Relaxed structures from a DFT study of Al on Si's site at the C core of the Lomer edge dislocation in SiC (F-43m)

They can include metastable forms and reference structures, such as a clean host or a free molecule. Learned potentials proposed many of the starting structures, and made any amorphous part.

The defect in the perfect supercell (AlC288Si287, charge +1), relaxed in r2SCAN:
576
Lattice="16.0065 -15.0911 0 16.0065 15.0911 0 0 0 12.3218" pbc="T T T"
C 16.007 -13.204 0
Si 17.786 -12.577 0
C 12.45 -10.686 0
C 17.784 -10.691 0.001
Si 14.23 -10.059 0
Si 19.563 -10.063 0
C 8.893 -8.172 0
C 14.228 -8.173 0
C 19.559 -8.178 0.002
Si 10.672 -7.544 0
Si 16.007 -7.545 0.001
Si 21.34 -7.548 0
C 10.672 -5.658 0
C 16.006 -5.66 0.001
C 21.325 -5.662 0.012
Si 7.115 -5.029 -0.001
Si 12.451 -5.03 0
Si 17.785 -5.031 0.002
C 7.115 -3.143 -0.001
C 12.45 -3.144 0
C 17.786 -3.145 0.002
C 23.122 -3.145 0.003
C 28.457 -3.141 0
Si 3.558 -2.514 -0.001
Si 8.893 -2.515 0
Si 14.229 -2.516 0
Si 19.566 -2.516 0.001
C 3.557 -0.629 0
C 8.893 -0.629 0
C 14.23 -0.63 0
C 19.565 -0.629 0.002
C 24.896 -0.612 0.01
C 30.237 -0.626 -0.001
Si 0.002 0.001 -0.001
Si 5.336 -0.001 0
Si 10.672 -0.001 0
Si 16.008 -0.001 -0.001
Si 21.345 0 0
C 5.335 1.884 0
C 10.672 1.885 0
C 16.008 1.886 0
C 21.344 1.887 0.001
C 26.679 1.893 0.001
Si 7.114 2.513 0
Si 17.786 2.515 -0.001
Si 23.122 2.518 0
Si 28.459 2.519 -0.001
C 7.113 4.397 0.001
C 12.451 4.399 0
C 17.786 4.401 -0.001
C 23.121 4.405 0
Si 8.892 5.03 -0.001
Si 24.901 5.033 0
C 8.891 6.913 0.002
C 14.229 6.916 -0.001
C 19.565 6.917 -0.001
Si 10.673 7.549 0.004
C 21.344 9.433 -0.001
Si 12.446 10.059 0.002
C 17.786 11.948 -0.001
C 10.714 9.4 0.08
Si 15.118 -12.575 1.54
C 15.117 -10.689 1.54
C 20.452 -10.691 1.541
Si 11.562 -10.059 1.54
Si 16.896 -10.061 1.541
C 11.561 -8.172 1.54
C 16.894 -8.175 1.542
C 22.23 -8.177 1.542
Si 8.005 -7.544 1.54
Si 13.34 -7.545 1.541
Si 18.673 -7.547 1.542
C 8.004 -5.658 1.54
C 13.339 -5.659 1.541
C 18.669 -5.661 1.545
C 24.009 -5.661 1.544
Si 9.783 -5.03 1.54
Si 15.118 -5.031 1.541
Si 20.448 -5.032 1.545
Si 25.796 -5.035 1.541
C 4.447 -3.143 1.539
C 9.783 -3.144 1.54
C 15.118 -3.145 1.541
C 20.453 -3.144 1.544
C 25.789 -3.143 1.543
Si 6.226 -2.515 1.54
Si 11.561 -2.516 1.54
Si 16.897 -2.516 1.541
Si 22.235 -2.517 1.539
Si 27.566 -2.515 1.537
C 0.89 -0.628 1.54
C 6.225 -0.629 1.54
C 11.561 -0.63 1.54
C 16.897 -0.63 1.541
C 22.232 -0.628 1.543
C 27.568 -0.626 1.54
Si 2.669 0 1.54
Si 8.004 -0.001 1.54
Si 13.34 -0.001 1.54
Si 18.676 0 1.54
Si 24.01 0.007 1.543
Si 29.346 0.001 1.539
C 2.668 1.886 1.54
C 8.003 1.884 1.541
C 13.34 1.884 1.54
C 18.676 1.886 1.541
C 24.009 1.894 1.544
C 29.346 1.888 1.54
Si 4.447 2.514 1.54
Si 9.782 2.513 1.54
Si 15.118 2.514 1.539
Si 20.454 2.516 1.54
Si 25.789 2.519 1.54
C 9.782 4.398 1.541
C 15.119 4.4 1.539
C 20.454 4.402 1.54
C 25.789 4.405 1.54
Si 6.225 5.029 1.54
Si 11.562 5.023 1.541
Si 16.897 5.031 1.538
Si 22.233 5.033 1.539
C 11.566 6.902 1.55
C 16.898 6.917 1.538
C 22.232 6.919 1.54
Si 8.004 7.546 1.538
Si 13.339 7.546 1.538
Si 18.676 7.547 1.538
C 13.353 9.431 1.548
C 18.677 9.433 1.538
Si 15.124 10.063 1.539
Si 20.455 10.062 1.538
C 15.119 11.949 1.539
Si 16.897 12.578 1.538
C 16.007 -13.204 3.08
Si 17.786 -12.576 3.08
C 12.45 -10.688 3.08
C 17.785 -10.69 3.081
Si 14.229 -10.06 3.08
Si 19.564 -10.062 3.081
C 8.893 -8.172 3.08
C 14.228 -8.174 3.081
C 19.563 -8.175 3.082
Si 10.672 -7.544 3.08
Si 16.007 -7.546 3.081
Si 21.343 -7.546 3.081
C 10.671 -5.658 3.08
C 16.005 -5.66 3.083
C 21.341 -5.66 3.084
Si 7.116 -5.029 3.079
Si 12.45 -5.03 3.08
Si 17.783 -5.031 3.083
Si 23.122 -5.031 3.08
C 7.115 -3.143 3.08
C 12.45 -3.144 3.081
C 17.786 -3.145 3.083
C 23.121 -3.144 3.084
C 28.457 -3.143 3.081
Si 3.559 -2.514 3.079
Si 8.893 -2.515 3.08
Si 14.229 -2.516 3.08
Si 19.565 -2.515 3.081
Si 24.901 -2.515 3.079
C 3.558 -0.628 3.08
C 8.893 -0.63 3.08
C 14.229 -0.631 3.08
C 19.564 -0.629 3.083
C 24.899 -0.626 3.083
C 30.235 -0.628 3.08
Si 0.001 0.001 3.08
Si 5.337 0 3.08
Si 10.672 -0.001 3.08
Si 16.008 -0.001 3.08
Si 21.343 0 3.081
Si 26.679 0.001 3.079
C 5.336 1.886 3.081
C 10.672 1.884 3.081
C 16.008 1.885 3.08
C 21.343 1.888 3.082
C 26.678 1.889 3.081
Si 7.114 2.514 3.08
Si 12.451 2.511 3.08
Si 17.787 2.515 3.079
Si 23.121 2.519 3.081
Si 28.457 2.516 3.08
C 7.114 4.4 3.081
C 12.453 4.395 3.083
C 17.787 4.401 3.079
C 23.121 4.405 3.081
Si 8.893 5.029 3.08
Si 14.229 5.028 3.078
Si 19.565 5.032 3.079
Si 24.9 5.033 3.08
C 8.893 6.915 3.082
C 14.232 6.914 3.081
C 19.566 6.918 3.079
Si 10.672 7.545 3.079
Si 16.009 7.547 3.078
Si 21.344 7.548 3.079
C 10.673 9.431 3.096
C 16.013 9.432 3.081
C 21.344 9.433 3.079
Si 12.451 10.062 3.078
Si 17.79 10.063 3.079
C 17.787 11.948 3.079
Si 14.229 12.577 3.079
Si 15.118 -12.575 4.62
C 15.118 -10.689 4.621
C 20.453 -10.69 4.621
Si 11.562 -10.059 4.62
Si 16.897 -10.061 4.621
C 11.56 -8.173 4.621
C 16.896 -8.175 4.621
C 22.232 -8.175 4.622
Si 8.004 -7.544 4.62
Si 13.339 -7.545 4.621
Si 18.675 -7.546 4.622
C 8.004 -5.658 4.62
C 13.338 -5.659 4.621
C 18.674 -5.66 4.623
C 24.009 -5.659 4.624
Si 9.783 -5.03 4.62
Si 15.117 -5.03 4.621
Si 20.454 -5.031 4.622
Si 25.789 -5.03 4.622
C 4.448 -3.143 4.62
C 9.782 -3.144 4.621
C 15.118 -3.145 4.622
C 20.454 -3.144 4.624
C 25.788 -3.143 4.623
Si 6.226 -2.514 4.62
Si 11.561 -2.516 4.621
Si 16.897 -2.515 4.621
Si 22.234 -2.515 4.622
Si 27.567 -2.514 4.62
C 0.89 -0.628 4.62
C 6.226 -0.629 4.62
C 11.561 -0.63 4.621
C 16.897 -0.629 4.622
C 22.232 -0.628 4.623
C 27.568 -0.627 4.621
Si 2.669 0.001 4.62
Si 8.004 0 4.62
Si 13.34 -0.003 4.62
Si 18.675 0 4.621
Si 24.012 0.001 4.621
Si 29.346 0.001 4.62
C 2.668 1.886 4.621
C 8.004 1.886 4.621
C 13.341 1.882 4.621
C 18.675 1.886 4.621
C 24.01 1.889 4.622
C 29.346 1.888 4.62
Si 4.447 2.515 4.621
Si 9.783 2.514 4.62
Si 15.119 2.513 4.619
Si 20.454 2.516 4.62
Si 25.79 2.517 4.62
C 9.783 4.4 4.621
C 15.12 4.399 4.62
C 20.454 4.403 4.621
C 25.789 4.404 4.62
Si 6.226 5.03 4.621
Si 11.562 5.027 4.619
Si 16.898 5.03 4.619
Si 22.232 5.034 4.62
C 11.564 6.912 4.621
C 16.899 6.916 4.619
C 22.232 6.919 4.62
Si 8.004 7.546 4.621
Si 13.34 7.545 4.617
Si 18.677 7.547 4.618
C 13.344 9.431 4.62
C 18.679 9.433 4.619
Si 15.121 10.062 4.618
Si 20.456 10.062 4.619
C 15.119 11.948 4.62
Si 16.897 12.577 4.619
C 16.007 -13.204 6.16
Si 17.786 -12.576 6.161
C 12.45 -10.688 6.161
C 17.785 -10.69 6.161
Si 14.229 -10.06 6.161
Si 19.564 -10.062 6.161
C 8.893 -8.172 6.16
C 14.228 -8.174 6.161
C 19.564 -8.175 6.162
Si 10.672 -7.544 6.16
Si 16.007 -7.546 6.161
Si 21.343 -7.546 6.162
C 10.671 -5.658 6.161
C 16.006 -5.66 6.161
C 21.342 -5.66 6.163
Si 7.115 -5.029 6.16
Si 12.45 -5.03 6.161
Si 17.784 -5.03 6.161
Si 23.123 -5.031 6.165
C 7.115 -3.143 6.16
C 12.45 -3.144 6.161
C 17.786 -3.144 6.162
C 23.122 -3.144 6.165
C 28.458 -3.143 6.161
Si 3.559 -2.514 6.16
Si 8.893 -2.515 6.161
Si 14.229 -2.516 6.161
Si 19.565 -2.515 6.162
Si 24.902 -2.515 6.164
C 3.558 -0.628 6.16
C 8.893 -0.629 6.161
C 14.229 -0.63 6.162
C 19.565 -0.629 6.162
C 24.9 -0.626 6.162
C 30.235 -0.628 6.16
Si 0.001 0.001 6.16
Si 5.337 0 6.16
Si 10.672 -0.001 6.161
Si 16.008 -0.001 6.161
Si 21.343 0 6.161
Si 26.679 0.002 6.161
C 5.336 1.886 6.161
C 10.672 1.884 6.161
C 16.008 1.885 6.161
C 21.343 1.888 6.161
C 26.678 1.889 6.161
Si 7.115 2.515 6.161
Si 12.451 2.511 6.159
Si 17.786 2.515 6.16
Si 23.121 2.519 6.159
Si 28.457 2.517 6.16
C 7.114 4.401 6.162
C 12.453 4.394 6.159
C 17.787 4.401 6.161
C 23.121 4.405 6.16
Si 8.893 5.03 6.161
Si 14.229 5.029 6.158
Si 19.565 5.032 6.16
Si 24.9 5.033 6.16
C 8.894 6.916 6.162
C 14.233 6.914 6.158
C 19.565 6.918 6.16
Si 10.673 7.545 6.159
Si 16.009 7.547 6.157
Si 21.343 7.548 6.16
C 10.673 9.431 6.151
C 16.015 9.432 6.157
C 21.344 9.433 6.16
Si 12.452 10.06 6.158
Si 17.79 10.062 6.158
C 17.787 11.948 6.16
Si 14.229 12.577 6.16
Si 15.119 -12.575 7.701
C 15.117 -10.689 7.701
C 20.453 -10.691 7.702
Si 11.562 -10.059 7.7
Si 16.897 -10.061 7.701
C 11.561 -8.172 7.701
C 16.895 -8.175 7.701
C 22.231 -8.176 7.703
Si 8.004 -7.544 7.7
Si 13.34 -7.545 7.701
Si 18.674 -7.547 7.701
C 8.004 -5.658 7.701
C 13.339 -5.659 7.701
C 18.671 -5.66 7.701
C 24.012 -5.66 7.705
Si 9.783 -5.03 7.701
Si 15.118 -5.03 7.701
Si 20.45 -5.031 7.7
Si 25.802 -5.038 7.7
C 4.447 -3.143 7.7
C 9.782 -3.144 7.701
C 15.118 -3.145 7.702
C 20.454 -3.144 7.703
C 25.79 -3.144 7.704
Si 6.226 -2.515 7.7
Si 11.561 -2.516 7.701
Si 16.897 -2.515 7.702
Si 22.236 -2.516 7.705
Si 27.567 -2.515 7.702
C 0.891 -0.628 7.7
C 6.225 -0.629 7.701
C 11.561 -0.63 7.702
C 16.897 -0.629 7.702
C 22.233 -0.628 7.702
C 27.568 -0.626 7.701
Si 2.669 0 7.7
Si 8.004 -0.001 7.701
Si 13.34 -0.001 7.701
Si 18.676 0 7.702
Si 24.01 0.006 7.699
Si 29.347 0.002 7.701
C 2.668 1.886 7.701
C 8.004 1.885 7.701
C 13.34 1.884 7.702
C 18.676 1.886 7.702
C 24.01 1.893 7.699
C 29.346 1.889 7.701
Si 4.447 2.514 7.701
Si 9.782 2.514 7.701
Si 15.118 2.515 7.7
Si 20.454 2.516 7.701
Si 25.79 2.519 7.7
C 9.782 4.399 7.701
C 15.119 4.4 7.701
C 20.454 4.402 7.701
C 25.789 4.405 7.7
Si 6.225 5.029 7.702
Si 11.563 5.025 7.696
Si 16.897 5.031 7.699
Si 22.232 5.033 7.7
C 11.567 6.901 7.693
C 16.898 6.917 7.7
C 22.232 6.919 7.7
Si 8.005 7.546 7.704
Si 13.339 7.546 7.696
Si 18.676 7.547 7.699
C 13.356 9.432 7.692
C 18.677 9.433 7.7
Si 15.124 10.062 7.695
Si 20.454 10.062 7.7
C 15.12 11.948 7.7
Si 16.897 12.578 7.7
C 16.007 -13.204 9.241
Si 17.786 -12.577 9.241
C 12.451 -10.686 9.241
C 17.784 -10.691 9.241
Si 14.23 -10.059 9.241
Si 19.563 -10.063 9.242
C 8.893 -8.172 9.241
C 14.228 -8.173 9.241
C 19.56 -8.178 9.242
Si 10.672 -7.544 9.241
Si 16.008 -7.545 9.241
Si 21.341 -7.548 9.243
C 10.672 -5.658 9.241
C 16.006 -5.659 9.242
C 21.329 -5.662 9.238
Si 7.115 -5.029 9.241
Si 12.451 -5.03 9.241
Si 17.785 -5.031 9.242
Si 23.119 -5.037 9.25
C 7.115 -3.143 9.241
C 12.45 -3.144 9.242
C 17.786 -3.145 9.243
C 23.123 -3.145 9.245
C 28.457 -3.142 9.242
Si 3.558 -2.514 9.24
Si 8.893 -2.515 9.241
Si 14.229 -2.516 9.242
Si 19.566 -2.516 9.243
Si 24.907 -2.505 9.25
C 3.557 -0.629 9.241
C 8.893 -0.629 9.241
C 14.229 -0.63 9.242
C 19.566 -0.629 9.243
C 24.897 -0.613 9.236
C 30.237 -0.626 9.241
Si 0.001 0.001 9.24
Si 5.336 -0.001 9.241
Si 10.672 -0.001 9.241
Si 16.008 -0.001 9.241
Si 21.345 0 9.242
Si 26.68 0.006 9.241
C 5.335 1.885 9.241
C 10.672 1.885 9.242
C 16.008 1.886 9.242
C 21.344 1.887 9.242
C 26.679 1.893 9.241
Si 7.114 2.514 9.241
Si 12.45 2.514 9.241
Si 17.786 2.515 9.241
Si 23.122 2.518 9.241
Si 28.459 2.519 9.241
C 7.114 4.398 9.242
C 12.451 4.399 9.241
C 17.786 4.402 9.241
C 23.121 4.405 9.241
Si 8.892 5.032 9.241
Si 14.227 5.031 9.239
Si 19.565 5.032 9.24
Si 24.901 5.033 9.241
C 8.892 6.915 9.243
C 14.229 6.916 9.24
C 19.565 6.918 9.241
Si 16.006 7.547 9.239
Si 21.343 7.548 9.24
Si 10.676 7.552 9.229
C 10.714 9.402 9.174
C 16.009 9.433 9.24
C 21.343 9.433 9.241
Si 12.445 10.056 9.227
Si 17.786 10.062 9.239
C 17.786 11.948 9.24
Si 14.226 12.577 9.24
Si 15.121 -12.573 10.781
C 15.118 -10.687 10.781
C 20.448 -10.697 10.782
Si 11.562 -10.058 10.781
Si 16.897 -10.061 10.782
C 11.561 -8.172 10.781
C 16.895 -8.175 10.782
C 22.218 -8.193 10.784
Si 8.005 -7.544 10.781
Si 13.34 -7.545 10.782
Si 18.675 -7.547 10.782
Si 23.995 -7.543 10.781
C 8.004 -5.658 10.781
C 13.339 -5.658 10.782
C 18.671 -5.661 10.784
C 23.925 -5.694 10.789
Si 9.783 -5.03 10.781
Si 15.118 -5.03 10.782
Si 20.453 -5.032 10.783
Al 25.787 -5.027 10.774
C 4.447 -3.144 10.781
C 9.783 -3.143 10.781
C 15.118 -3.145 10.782
C 20.454 -3.145 10.784
C 25.791 -3.054 10.787
Si 6.226 -2.515 10.781
Si 11.561 -2.516 10.782
Si 16.898 -2.516 10.782
Si 22.237 -2.517 10.783
Si 27.558 -2.5 10.779
C 0.889 -0.629 10.781
C 6.225 -0.629 10.781
C 11.561 -0.63 10.782
C 16.898 -0.63 10.783
C 22.233 -0.628 10.783
C 27.579 -0.61 10.782
Si 2.668 -0.001 10.781
Si 8.004 -0.001 10.781
Si 13.34 -0.001 10.781
Si 18.677 0 10.782
Si 24.013 0.004 10.782
Si 29.35 0.009 10.78
C 2.667 1.884 10.781
C 8.003 1.885 10.782
C 13.34 1.884 10.782
C 18.676 1.886 10.782
C 24.011 1.892 10.782
C 29.35 1.895 10.781
Si 4.445 2.511 10.782
Si 9.782 2.515 10.781
Si 15.118 2.515 10.78
Si 20.455 2.516 10.781
Si 25.79 2.519 10.781
C 9.782 4.4 10.782
C 15.118 4.401 10.781
C 20.454 4.402 10.781
C 25.789 4.406 10.781
Si 6.22 5.022 10.782
Si 11.559 5.032 10.78
Si 16.896 5.032 10.78
Si 22.233 5.033 10.781
C 11.56 6.915 10.782
C 16.897 6.917 10.78
C 22.232 6.919 10.781
Si 13.335 7.549 10.778
Si 18.675 7.547 10.78
C 13.339 9.433 10.78
C 18.676 9.433 10.78
Si 15.115 10.062 10.778
Si 20.454 10.062 10.78
C 15.118 11.948 10.78
Si 16.896 12.577 10.78
Si 23.114 -5.038 12.315
Si 24.905 -2.504 12.314
Si 26.679 0.005 12.32
Si 12.45 2.514 12.32
Si 14.228 5.031 12.32
Si 19.565 5.032 12.32
Si 16.006 7.547 12.319
Si 21.343 7.547 12.32
C 16.009 9.433 12.32
Si 17.787 10.062 12.319
Si 14.227 12.578 12.319
